Relaxed structures from a DFT study of CHNH adsorbed on W(110)

They can include metastable forms and reference structures, such as a clean host or a free molecule. Learned potentials proposed many of the starting structures, and made any amorphous part.

A slab (CH2NW64), relaxed in rev-vdW-DF2 with the first 32 atoms held:
68
Lattice="10.9878 0 0 -3.6626 10.3594 0 0 0 22.5" pbc="T T F"
W 0 0 6
W 2.747 0 6
W 5.494 0 6
W 8.241 0 6
W -0.916 2.59 6
W 1.831 2.59 6
W 4.578 2.59 6
W 7.325 2.59 6
W -1.831 5.18 6
W 0.916 5.18 6
W 3.663 5.18 6
W 6.41 5.18 6
W -2.747 7.769 6
W 0 7.769 6
W 2.747 7.769 6
W 5.494 7.769 6
W 0.916 1.295 8.243
W 3.663 1.295 8.243
W 6.41 1.295 8.243
W 9.156 1.295 8.243
W 0 3.885 8.243
W 2.747 3.885 8.243
W 5.494 3.885 8.243
W 8.241 3.885 8.243
W -0.916 6.475 8.243
W 1.831 6.475 8.243
W 4.578 6.475 8.243
W 7.325 6.475 8.243
W -1.831 9.064 8.243
W 0.916 9.064 8.243
W 3.663 9.064 8.243
W 6.41 9.064 8.243
W 0 -0.001 10.484
W 2.745 0.003 10.491
W 5.495 -0.001 10.494
W 1.828 2.592 10.482
W 4.574 2.591 10.491
W 7.315 2.578 10.476
W 10.061 2.591 10.498
W -1.83 5.179 10.509
W 0.911 5.19 10.498
W 3.663 5.18 10.484
W 6.417 5.171 10.498
W -2.736 7.765 10.499
W 0.008 7.783 10.475
W 2.75 7.768 10.492
W 5.498 7.766 10.481
W 4.581 10.357 10.492
W 0.903 1.305 12.651
W 3.663 1.294 12.656
W 6.415 1.304 12.651
W 9.159 1.275 12.653
W 8.217 3.835 12.72
W 0.004 3.882 12.69
W 2.733 3.893 12.651
W 5.473 3.873 12.652
W -0.877 6.512 12.721
W 1.851 6.478 12.654
W 4.597 6.462 12.653
W 7.309 6.485 12.676
W 6.428 9.049 12.653
W -1.827 9.088 12.652
W 0.908 9.056 12.651
W 3.666 9.062 12.654
C -1.258 4.763 14.198
N 8.574 5.609 14.188
H 8.25 5.852 15.134
H -0.918 4.522 15.217

A slab (CH2NW64), relaxed in rev-vdW-DF2 with the first 32 atoms held:
68
Lattice="10.9878 0 0 -3.6626 10.3594 0 0 0 22.5" pbc="T T F"
W 0 0 6
W 2.747 0 6
W 5.494 0 6
W 8.241 0 6
W -0.916 2.59 6
W 1.831 2.59 6
W 4.578 2.59 6
W 7.325 2.59 6
W -1.831 5.18 6
W 0.916 5.18 6
W 3.663 5.18 6
W 6.41 5.18 6
W -2.747 7.769 6
W 0 7.769 6
W 2.747 7.769 6
W 5.494 7.769 6
W 0.916 1.295 8.243
W 3.663 1.295 8.243
W 6.41 1.295 8.243
W 9.156 1.295 8.243
W 0 3.885 8.243
W 2.747 3.885 8.243
W 5.494 3.885 8.243
W 8.241 3.885 8.243
W -0.916 6.475 8.243
W 1.831 6.475 8.243
W 4.578 6.475 8.243
W 7.325 6.475 8.243
W -1.831 9.064 8.243
W 0.916 9.064 8.243
W 3.663 9.064 8.243
W 6.41 9.064 8.243
W 2.747 -0.001 10.484
W 5.492 0.003 10.491
W 8.242 -0.001 10.494
W 1.821 2.591 10.497
W 4.575 2.592 10.482
W 7.322 2.591 10.491
W 10.062 2.578 10.476
W -1.824 5.171 10.499
W 0.917 5.179 10.509
W 3.658 5.189 10.498
W 6.41 5.18 10.484
W -2.743 7.767 10.481
W 0.011 7.766 10.498
W 2.755 7.783 10.476
W 5.497 7.768 10.492
W -3.66 10.357 10.492
W 0.919 1.275 12.653
W 3.65 1.305 12.651
W 6.41 1.294 12.656
W 9.162 1.305 12.651
W -0.023 3.835 12.72
W 2.751 3.88 12.691
W 5.48 3.893 12.651
W 8.22 3.873 12.652
W -0.931 6.486 12.676
W 1.871 6.514 12.719
W 4.598 6.478 12.654
W 7.345 6.463 12.653
W -1.813 9.05 12.654
W 0.92 9.088 12.652
W 3.655 9.056 12.651
W 6.413 9.062 12.655
C 1.5 4.777 14.199
N 0.322 5.591 14.188
H -0.011 5.822 15.134
H 1.842 4.54 15.218

A slab (CH2NW64), relaxed in rev-vdW-DF2 with the first 32 atoms held:
68
Lattice="10.9878 0 0 -3.6626 10.3594 0 0 0 22.5" pbc="T T F"
W 0 0 6
W 2.747 0 6
W 5.494 0 6
W 8.241 0 6
W -0.916 2.59 6
W 1.831 2.59 6
W 4.578 2.59 6
W 7.325 2.59 6
W -1.831 5.18 6
W 0.916 5.18 6
W 3.663 5.18 6
W 6.41 5.18 6
W -2.747 7.769 6
W 0 7.769 6
W 2.747 7.769 6
W 5.494 7.769 6
W 0.916 1.295 8.243
W 3.663 1.295 8.243
W 6.41 1.295 8.243
W 9.156 1.295 8.243
W 0 3.885 8.243
W 2.747 3.885 8.243
W 5.494 3.885 8.243
W 8.241 3.885 8.243
W -0.916 6.475 8.243
W 1.831 6.475 8.243
W 4.578 6.475 8.243
W 7.325 6.475 8.243
W -1.831 9.064 8.243
W 0.916 9.064 8.243
W 3.663 9.064 8.243
W 6.41 9.064 8.243
W 5.492 0.015 10.478
W 8.245 0 10.492
W -0.91 2.587 10.494
W 1.836 2.59 10.482
W 4.576 2.595 10.488
W 7.323 2.587 10.492
W 0.899 5.182 10.504
W 3.653 5.186 10.494
W 6.403 5.179 10.485
W 9.136 5.166 10.458
W -2.743 7.761 10.491
W 0.006 7.767 10.507
W 2.741 7.778 10.502
W 5.497 7.766 10.478
W -3.658 10.357 10.487
W -0.907 10.358 10.492
W 0.003 3.849 12.642
W 8.244 3.9 12.64
W 3.71 9.082 12.627
W 0.922 1.289 12.656
W 3.665 1.283 12.658
W 6.405 1.294 12.652
W 9.153 1.305 12.661
W 2.746 3.879 12.657
W 5.492 3.889 12.655
W -0.946 6.477 12.713
W 1.882 6.46 12.721
W 4.595 6.488 12.659
W 7.325 6.482 12.657
W -1.847 9.073 12.665
W 0.895 9.088 12.715
W 6.421 9.065 12.655
C 0.294 6.703 14.408
N 1.18 7.771 14.378
H 1.802 7.899 15.185
H 0.302 6.106 15.333
